Relaxed surfaces of Li20Sr10Si8GeO40 (P1)

Miller indices refer to the conventional cell with roughly a = 10.0 Å, b = 8.7 Å, c = 11.3 Å, alpha = 105.5°, beta = 77.6°, gamma = 108.0°. A slab's termination, or an adsorbate's site, needn't be the most stable one. Unless it was free, the lattice is the bulk crystal's, which may come from another functional.

A (100) slab (2 Ge, 40 Li, 80 O, 16 Si and 20 Sr atoms), relaxed in r2SCAN with the first 82 atoms held:
158
Lattice="8.7611 0 0 2.9874 10.907 0 0 0 34.0448" pbc="T T F"
O 8.21 4.633 12.078
O 6.432 7.994 12.294
O 2.687 0.028 12.407
O 5.615 0.13 12.69
Li 5.725 2.083 12.736
Sr 4.317 4.774 12.848
O 3.704 2.412 12.986
Li 2.836 7.426 12.98
Ge 10.122 10.221 12.967
O 2.017 5.65 13.27
O 9.919 8.562 13.518
Sr 8.66 2.477 13.76
Si 5.714 7.887 13.777
O 4.211 8.579 13.773
Li 7.196 5.205 13.879
Li 4.268 10.592 13.867
O 6.391 3.422 14.095
O 8.071 0.096 14.238
O 5.607 6.317 14.195
Sr 4.143 0.256 14.634
Li 2.764 2.929 14.708
O 8.627 6.307 14.701
Si 10.105 5.592 14.771
Li 8.463 8.405 14.782
O 6.636 8.684 14.843
O 1.893 1.137 15.093
O 1.187 4.018 15.223
O 4.219 4.064 15.517
Si 5.721 3.399 15.597
Li 6.966 0.678 15.706
Li 4.355 6.066 15.687
Sr 2.53 8.813 15.795
O 2.29 6.376 15.87
O 5.566 1.851 16.068
O 8.728 9.995 16.104
Li 5.718 9.073 16.412
Si 1.289 0.92 16.599
O 8.575 1.631 16.675
Li 8.584 3.663 16.684
O 6.673 4.208 16.661
Sr 7.415 6.558 16.799
O 7.496 10.321 16.94
O 4.184 10.221 16.976
O 5.125 7.283 17.069
Li 4.303 1.376 17.379
Sr 2.83 4.031 17.542
O 2.321 1.583 17.7
Li 10.305 6.806 17.694
O 9.377 5.059 17.999
O 8.983 8.219 18.349
Li 5.812 4.414 18.443
Sr 7.032 1.382 18.508
Si 4.421 7.115 18.535
O 2.952 7.804 18.482
Li 2.861 9.671 18.587
O 4.937 2.619 18.831
O 9.612 9.537 18.776
O 4.237 5.535 18.951
Sr 5.841 10.28 19.19
Li 1.243 2.062 19.358
Si 8.625 4.818 19.441
O 7.21 5.646 19.365
Li 7.31 7.627 19.563
O 8.355 3.217 19.703
O 5.336 7.885 19.667
O 0.492 0.201 19.777
O 2.717 3.176 20.213
Si 4.207 2.484 20.299
Li 2.786 5.177 20.36
Li 8.647 10.47 20.355
Sr 10.152 7.827 20.49
O 9.551 5.42 20.65
O 4.068 0.888 20.687
O 7.921 8.838 20.848
O 7.018 0.835 21.068
Si 8.511 0.162 21.25
Li 7.078 2.913 21.213
Sr 5.635 5.638 21.323
Li 4.207 8.422 21.252
O 5.118 3.228 21.447
O 3.34 6.589 21.662
O 11.343 9.53 21.776
O 8.527 8.453 7.98
Li 4.556 7.935 8.178
Li 4.755 10.525 8.311
Sr 6.035 4.952 8.382
Li 7.465 2.332 8.575
O 5.688 2.634 8.58
O 3.995 6.292 8.657
Li 8.955 6.716 8.692
O 5.862 9.103 8.735
O 3.023 10.168 8.734
O 0.315 0.736 8.993
Li 10.14 8.816 9.027
Si 7.356 8.482 9.094
Sr 1.677 2.845 9.328
O 8.181 3.846 9.488
O 7.165 6.889 9.529
O 10.411 6.993 9.807
Sr 5.778 0.604 10.023
Li 4.581 3.243 10.042
Si 3.066 6.196 10.007
O 3.556 1.642 10.432
O 2.811 4.619 10.414
O 7.999 9.27 10.378
O 5.885 4.556 10.821
Si 7.363 3.832 10.944
Li 8.616 1.104 10.99
Li 5.855 6.588 10.956
Sr 4.405 9.28 11.04
O 3.887 6.891 11.256
O 7.146 2.27 11.395
O 11.03 10.304 11.479
O 1.345 2.25 11.706
Sr 8.75 7.099 11.812
Si 2.838 1.566 11.898
Li 1.41 4.392 11.886
Li 7.203 9.769 11.988
Li 2.614 0.716 22.072
Sr 1.154 3.324 22.246
O 5.632 9.673 22.218
O 0.688 0.969 22.284
Li 8.469 5.995 22.362
Ge 7.133 8.816 22.403
O 7.583 4.208 22.577
O 6.835 7.181 22.911
Sr 5.455 1.169 22.999
O 9.815 7.197 22.974
Si 2.538 6.555 23.126
Li 10.106 9.083 23.095
Li 4.025 3.766 23.231
O 3.187 2.015 23.424
O 2.435 5.034 23.729
O 8.26 9.558 23.673
O 5.417 4.992 23.906
Sr 4.087 10.053 24.049
Si 6.864 4.199 24.065
Li 5.249 7.171 24.14
O 3.339 7.449 24.261
O 10.474 10.633 24.48
O 6.519 2.682 24.568
O 0.991 2.687 24.73
Li 8.147 1.706 24.82
Si 2.481 2.057 24.947
Li 9.605 4.428 24.941
O 7.864 4.952 25.095
Si 9.127 10.054 25.167
Sr 7.742 7.254 25.289
O 2.262 0.566 25.515
O 5.703 8.589 25.468
Li 2.398 8.245 25.652
O 5.177 0.216 25.822
O 3.492 2.992 25.845
Sr 4.012 5.296 25.757
Li 5.162 2.067 25.867
O 9.471 8.722 26.001
O 5.457 7.259 26.115
Li 6.451 10.354 26.169

A (011) slab (2 Ge, 40 Li, 80 O, 16 Si and 20 Sr atoms), relaxed in r2SCAN with the first 72 atoms held:
158
Lattice="9.9655 0 0 5.1832 15.1699 0 0 0 29.4432" pbc="T T F"
O 2.887 4.653 12.107
Si 10.174 8.403 12.208
O 8.307 13.694 12.226
Sr 2.307 0.833 12.338
Si 5.168 8.411 12.303
O 10.803 6.892 12.402
O 8.546 8.396 12.45
O 3.545 8.211 12.471
O 5.932 7 12.628
Li 5.014 2.509 12.821
Li 9.869 2.617 12.817
Li 12.716 10.1 12.802
Li 7.582 10.154 12.846
O 5.198 0.567 12.913
O 9.638 0.422 13.17
O 10.87 9.419 13.299
O 5.724 9.581 13.316
Si 7.561 4.262 13.378
Sr 10.111 11.783 13.383
O 8.164 2.769 13.542
Si 2.578 4.115 13.608
O 5.928 4.186 13.616
Sr 5.27 12.081 13.622
O 3.25 2.624 13.795
O 10.923 4.003 13.794
Li 12.72 13.498 13.77
Li 10.034 5.778 14.003
O 8.516 0.085 14.145
Li 5.075 5.922 14.122
Li 7.688 13.625 14.229
O 12.998 11.471 14.274
O 7.757 11.635 14.302
O 8.208 5.252 14.496
Ge 5.102 0.009 14.566
Sr 7.56 7.583 14.594
O 3.249 5.165 14.681
Sr 12.539 7.566 14.664
O 11.079 13.621 14.774
Li 7.579 1.754 14.973
O 8.607 15.047 14.982
Li 10.049 9.26 15.099
Li 5.05 9.365 15.232
Li 2.576 1.51 15.305
O 10.199 7.267 15.349
O 6.035 14.114 15.38
O 5.24 7.357 15.515
O 5.917 1.081 15.699
Sr 10.061 3.045 15.839
Sr 5.03 3.399 15.821
Si 7.56 11.03 15.822
Si 12.569 10.987 15.781
O 0.832 0.385 15.867
O 8.212 9.533 15.915
O 10.935 10.921 15.859
O 13.19 9.499 16.121
O 5.94 10.981 16.127
Li 7.575 5.037 16.344
Li 10.177 12.698 16.363
Li 2.44 5.027 16.504
O 7.748 3.078 16.602
Li 5.215 12.741 16.62
O 2.7 2.97 16.657
Sr 12.78 14.435 16.703
Si 9.902 6.683 16.857
O 8.32 11.997 16.897
O 13.178 12.005 16.93
O 10.493 5.162 17.033
Si 4.955 6.799 17.036
O 8.279 6.703 17.123
O 5.647 5.322 17.24
Sr 7.72 14.349 17.186
O 3.33 6.692 17.263
Sr 2.955 3.007 7.998
O 5.108 2.317 8.355
O 0.99 1.882 8.524
Sr 5.408 13.477 9.083
O 13.089 12.909 9.4
Li 11.393 13.797 9.358
O 2.776 4.867 9.458
Li 2.568 0.064 9.572
O 7.817 13.324 9.605
Si 5.086 1.699 9.843
Si 10.237 1.728 9.969
O 2.911 6.251 9.971
O 5.707 0.215 10.067
O 8.672 2.069 10.08
Sr 12.923 8.758 10.073
O 3.461 1.632 10.243
O 0.629 0.179 10.457
Li 7.532 3.345 10.589
Li 9.964 10.76 10.561
O 5.356 8.81 10.738
O 10.611 8.943 10.722
Li 2.727 3.276 10.844
O 5.76 2.768 10.933
Sr 10.538 5.05 10.899
Si 12.722 12.393 10.915
Li 5.314 10.676 10.975
O 0.981 2.684 11.14
Sr 5.096 5.125 11.118
O 11.084 12.423 11.061
Si 7.699 12.65 11.095
O 13.352 10.906 11.175
O 6.042 12.473 11.303
O 8.384 11.217 11.385
Li 10.059 14.337 11.482
O 7.879 4.868 11.824
Li 7.633 6.893 11.818
Li 5.041 14.272 11.821
Sr 7.495 0.775 11.895
Li 2.63 6.56 11.926
O 13.351 13.439 12.007
Li 5.227 0.834 17.537
Li 7.476 8.494 17.487
O 10.356 14.077 17.769
O 10.541 7.756 17.926
Li 12.375 8.148 17.885
Sr 9.939 10.176 17.989
Si 7.378 2.642 18.149
Sr 4.872 10.192 18.099
Li 9.787 0.789 18.242
Si 2.339 2.557 18.228
O 5.599 7.774 18.197
O 5.492 13.94 18.25
O 10.692 2.431 18.296
O 5.715 2.618 18.325
O 7.856 1.087 18.412
Li 4.551 4.259 18.416
Li 9.862 4.033 18.625
O 2.977 1.082 18.657
O 7.558 9.924 18.75
Li 7.524 11.814 18.688
O 8.011 3.776 19.136
Li 12.433 12.041 19.053
Sr 7.289 6.066 19.199
O 3.078 3.574 19.27
Si 10.018 13.605 19.327
O 12.96 9.543 19.52
O 10.625 12.102 19.536
O 8.375 13.457 19.564
Si 4.998 13.413 19.732
Li 10.345 7.858 19.805
O 13.36 13.444 19.772
Li 7.137 14.979 19.751
Li 4.594 8.094 19.875
O 5.539 11.844 19.95
Li 12.445 15.009 19.852
O 11.597 9.348 20.143
Sr 4.55 1.863 20.26
O 8.496 7.783 20.336
O 10.574 14.804 20.293
Ge 7.566 9.271 20.417
Li 10.388 10.744 20.846
O 5.857 9.049 20.851
Li 4.624 10.433 20.873
O 5.817 14.277 20.854
O 8.474 10.486 21.326
Sr 7.347 12.544 21.533

A (1-11) slab (2 Ge, 40 Li, 80 O, 16 Si and 20 Sr atoms), relaxed in r2SCAN with the first 72 atoms held:
158
Lattice="11.0402 0 0 4.3527 11.5479 0 0 0 30.7756" pbc="T T F"
O 4.863 1.133 12.437
O 2.731 3.135 12.408
O 6.123 3.538 12.435
O 5.677 11.232 12.533
Li 7.819 0.326 12.634
Si 11.183 8.954 12.664
Li 10.254 5.994 12.75
Sr 8.846 3.284 12.855
O 3.628 6.043 13.109
O 4.991 8.363 13.091
O 11.504 4.684 13.212
O 12.608 8.311 13.152
Si 5.647 2.247 13.35
Li 8.969 10.859 13.302
Li 6.579 5.218 13.416
Sr 8.098 7.869 13.546
O 10.546 1.819 13.841
O 13.513 11.054 13.929
O 7.026 1.617 13.994
Li 3.481 4.225 13.97
Si 4.492 7.122 14.019
O 10.315 9.43 13.976
Li 5.68 9.948 14.026
Sr 2.325 1.332 14.092
O 4.651 2.718 14.56
O 5.768 6.349 14.647
Li 11.251 3.601 14.694
Sr 12.474 6.389 14.722
Si 10.086 0.556 14.793
Li 13.418 9.234 14.771
O 10.008 6.364 14.854
O 7.781 4.475 15.147
O 8.385 11.426 15.162
O 3.588 7.721 15.265
O 6.972 9.135 15.294
O 4.745 11.348 15.355
Sr 11.195 11.176 15.507
Li 7.798 2.513 15.63
Li 10.311 8.245 15.59
O 10.525 5.239 15.737
O 2.92 4.816 15.858
O 1.351 2.649 16.022
Li 6.69 7.179 16.019
O 9.198 1.127 16.053
Si 7.882 10.208 16.146
Li 4.543 1.502 16.181
Sr 5.529 4.345 16.183
O 7.746 5.412 16.349
O 12.922 9.808 16.679
O 11.575 7.531 16.81
Sr 4.599 9.385 16.844
O 9.2 9.443 16.774
Li 1.241 0.758 16.891
Si 2.358 3.652 16.857
Li 3.452 6.475 16.911
Sr 10.157 2.982 17.344
O 6.946 10.842 17.343
O 3.631 2.805 17.44
O 7.274 2.892 17.396
O 5.833 0.672 17.488
Li 11.38 5.795 17.485
Si 12.462 8.581 17.673
Li 13.442 11.459 17.68
O 6.345 7.889 17.785
Sr 8.95 7.356 18.031
O 12.524 4.315 18.089
O 4.651 5.531 18.128
Li 7.834 4.489 18.173
O 13.795 7.809 18.256
Si 6.757 1.703 18.376
Li 10.145 10.413 18.375
O 0.577 1.36 18.68
O 2.119 2.686 7.628
Li 2.303 4.634 7.921
Sr 7.234 2.845 7.974
O 3.707 8.775 8.115
O 13.29 6.423 8.21
Li 3.717 2.5 8.445
O 5.019 3.784 8.458
O 7.447 0.515 8.838
Li 5.814 5.585 8.8
O 9.396 2.267 8.89
Li 5.335 8.7 8.944
Li 13.645 9.977 8.945
Si 3.219 7.477 8.959
Sr 0.796 1.286 9.132
O 2.165 3.212 9.066
O 5.288 2.71 9.497
O 8.736 7.024 9.541
O 7.269 4.731 9.63
O 4.633 6.804 9.581
Sr 11.277 6.77 9.746
Si 8.695 1.044 9.758
Li 9.955 3.546 10.108
O 14.182 11.472 10.067
O 13.388 8.103 10.24
O 2.824 0.278 10.343
Sr 5.591 0.023 10.406
Si 8.149 5.834 10.476
O 5.753 9.52 10.49
Li 6.768 3.176 10.761
Li 8.699 8.354 10.849
Sr 4.185 4.714 10.923
O 12.783 5.301 10.898
O 8.04 1.678 11.128
O 11.232 2.69 11.155
O 9.416 5.018 11.153
Li 3.391 1.744 11.344
Li 5.718 7.738 11.301
Si 6.639 10.597 11.309
O 7.242 6.469 11.712
O 11.443 10.275 11.738
Ge 12.275 3.931 11.849
Sr 14.373 9.748 11.849
Li 13.362 6.922 11.879
O 10.284 7.798 11.91
O 7.986 9.852 11.924
Li 11.081 1.129 12.169
Ge 5.718 6.686 18.944
O 11.581 9.18 18.893
O 8.078 0.961 19.012
Li 6.92 9.516 19.033
O 14.713 10.548 19.027
Sr 3.549 0.858 19.073
Li 4.501 3.677 19.092
O 9.259 3.786 19.44
O 10.606 6.169 19.428
Li 1.352 3 19.51
O 7.185 5.886 19.493
Li 3.762 8.757 19.523
O 5.863 2.383 19.558
Si 0.283 0.123 19.757
Sr 2.351 5.698 19.885
Li 9.435 1.94 19.957
O 8.707 8.665 20.035
Li 10.749 8 20.177
O 6.052 10.975 20.164
O 4.928 7.568 20.262
O 9.709 11.141 20.3
Si 10.107 4.886 20.363
O 3.031 2.732 20.631
Sr 12.316 10.687 20.612
O 11.494 4.154 20.819
Li 8.322 6.944 20.911
O 10.532 0.797 21.031
Li 5.414 1.292 21.146
Sr 6.987 4.017 21.11
O 4.444 4.881 21.126
Si 9.322 9.76 21.179
O 9.099 5.337 21.54
O 10.777 9.166 21.622
Li 4.823 6.515 21.696
Li 6.612 10.262 21.721
Si 3.92 3.483 21.88
O 5.276 2.695 22.27
O 8.219 10.029 22.286
Sr 1.051 2.526 22.367
O 2.854 3.747 23.04

A (110) slab (2 Ge, 40 Li, 80 O, 16 Si and 20 Sr atoms), relaxed in r2SCAN with the first 67 atoms held:
158
Lattice="11.3087 0 0 -4.4862 14.4957 0 0 0 28.4321" pbc="T T F"
Si -1.065 11.223 11.951
Li 4.501 13.04 11.975
O 9.227 3.605 12.145
O 3.155 5.104 12.147
Li 1.226 5.536 12.133
O 6.34 13.87 12.103
O 10.814 0.887 12.29
Si 6.874 7.432 12.298
O 5.63 0.181 12.421
O 0.507 11.137 12.424
Li 8.958 1.726 12.478
Sr 3.167 0.165 12.588
Li 1.236 9.23 12.656
O 3.184 9.678 12.842
Sr 6.816 11.206 12.796
Si 3.389 3.65 12.882
O 8.4 7.287 12.865
Li 9.102 5.378 13.161
Li 1.173 12.85 13.209
O -2.049 11.009 13.254
O 3.135 12.317 13.266
O 4.948 3.559 13.398
O -0.249 5.803 13.397
Sr 3.393 7.245 13.408
O 5.832 7.182 13.534
Li 5.651 1.683 13.723
Li -2.269 9.046 13.668
O -0.273 8.511 13.753
Sr -0.031 3.211 13.853
Si 3.458 10.859 13.954
O 7.613 2.091 14.058
O 2.383 3.478 14.177
O 7.54 4.743 14.231
Li 5.581 5.273 14.174
O 5.034 10.827 14.436
Li -2.323 12.581 14.449
Si 0.021 7.045 14.456
Sr 3.775 14.317 14.537
O -3.335 14.478 14.464
O -0.385 13.034 14.574
Li 5.615 8.896 14.659
O 7.528 9.239 14.889
O 4.095 1.135 14.982
Li 2.164 1.663 15.03
Si 7.909 3.37 15.041
O 1.563 7.013 14.976
O 6.537 14.399 14.957
Sr 0.038 10.612 15.087
O 2.5 10.636 15.271
Li 2.136 5.179 15.377
Sr 7.796 6.874 15.433
Li 5.891 12.48 15.401
O 9.482 3.381 15.544
O 4.103 5.592 15.504
O -3.652 11.956 15.603
O -0.992 6.874 15.708
Si 0.039 14.194 15.655
O 4.149 8.239 15.883
Li 2.216 8.611 15.916
Li 10.362 1.478 16.043
O 1.655 14.149 15.96
Sr 4.501 3.267 16.189
Ge 7.914 10.343 16.187
O 0.831 1.989 16.338
Li -1.124 5.107 16.267
O 6.997 3.284 16.41
Li 2.286 12.294 16.368
Li 6.754 13.25 7.503
O 0.713 0.326 7.881
Li 0.138 2.198 8.026
O 3.499 0.197 8.493
O 1.91 2.443 8.566
O 5.53 12.713 8.705
Si 2.033 0.813 8.761
Li -0.294 6.427 8.839
O 5.561 10.055 8.837
Li 5.165 0.798 8.937
O -1.386 7.992 8.895
Sr 6.009 7.968 9.207
O 1.57 6.489 9.323
Li -0.251 9.453 9.378
O 9.839 2.581 9.46
O 8.543 7.941 9.475
Si 5.798 11.424 9.644
Li -0.428 13.389 9.741
Li 8.119 1.831 9.791
Sr 2.459 4.243 9.836
O 1.623 9.192 9.795
Sr 10.442 0.193 9.96
O -1.428 5.415 10.049
Li 8.262 6.194 10.019
O 1.47 13.709 9.985
Si 2.152 7.713 10.246
Li -3.02 9.85 10.166
O 1.615 0.401 10.31
O 6.309 1.826 10.282
O 7.31 11.493 10.3
O 3.817 7.604 10.422
Li -3.002 13.018 10.572
Ge -1.092 3.825 10.669
Sr 2.323 11.367 10.709
O -1.299 10.015 10.885
Si 6.485 0.342 11.04
O 4.785 11.426 10.979
Li 4.603 6.148 11.242
O 6.584 6.203 11.153
O 8.113 0.313 11.314
Li 1.233 1.922 11.303
O 0.555 3.75 11.268
O -1.323 12.666 11.257
Sr -0.943 7.605 11.387
Li 4.58 9.468 11.372
O 6.526 8.855 11.6
O 3.064 2.508 11.78
O 1.522 7.464 11.757
Sr 6.795 3.722 11.922
O 0.689 4.64 16.296
O 4.232 12.712 16.386
Si 4.33 6.778 16.618
Li 6.938 1.302 16.72
Li -1.122 8.452 16.706
O -1.735 10.327 16.848
O 8.813 0.758 17.007
Sr 4.562 10.415 17.008
O -0.812 13.858 17.049
Sr -3.404 14.128 16.972
O 0.744 8.912 17.077
O 5.847 6.665 17.242
Si 0.913 3.336 17.281
Li -0.78 12.037 17.368
O 6.975 9.811 17.617
Si 4.479 13.744 17.687
Sr 0.474 6.461 17.808
O 3.179 6.687 17.821
O 2.421 3.413 17.884
O 9.146 6.072 17.941
O 8.825 7.541 17.884
Li 6.927 7.935 17.901
O 0.925 11.528 17.864
O 5.8 1.764 18.003
Sr 8.811 2.974 18.241
O 5.972 13.472 18.21
Si 1.07 9.942 18.311
O -0.203 3.536 18.426
Li 3.322 4.928 18.41
Li 6.348 5.033 18.419
O 2.689 9.851 18.706
O 3.251 13.395 18.719
O 4.786 4.067 18.781
Li 3.173 8.123 18.917
Sr 0.913 14.251 18.898
Li 2.628 11.747 19.051
Sr -2.219 9.522 19.168
Si 5.657 2.769 19.31
Li 3.276 2.739 19.404
O 0.05 9.554 19.507
O 7.07 3.422 19.719
O 4.713 1.837 20.258
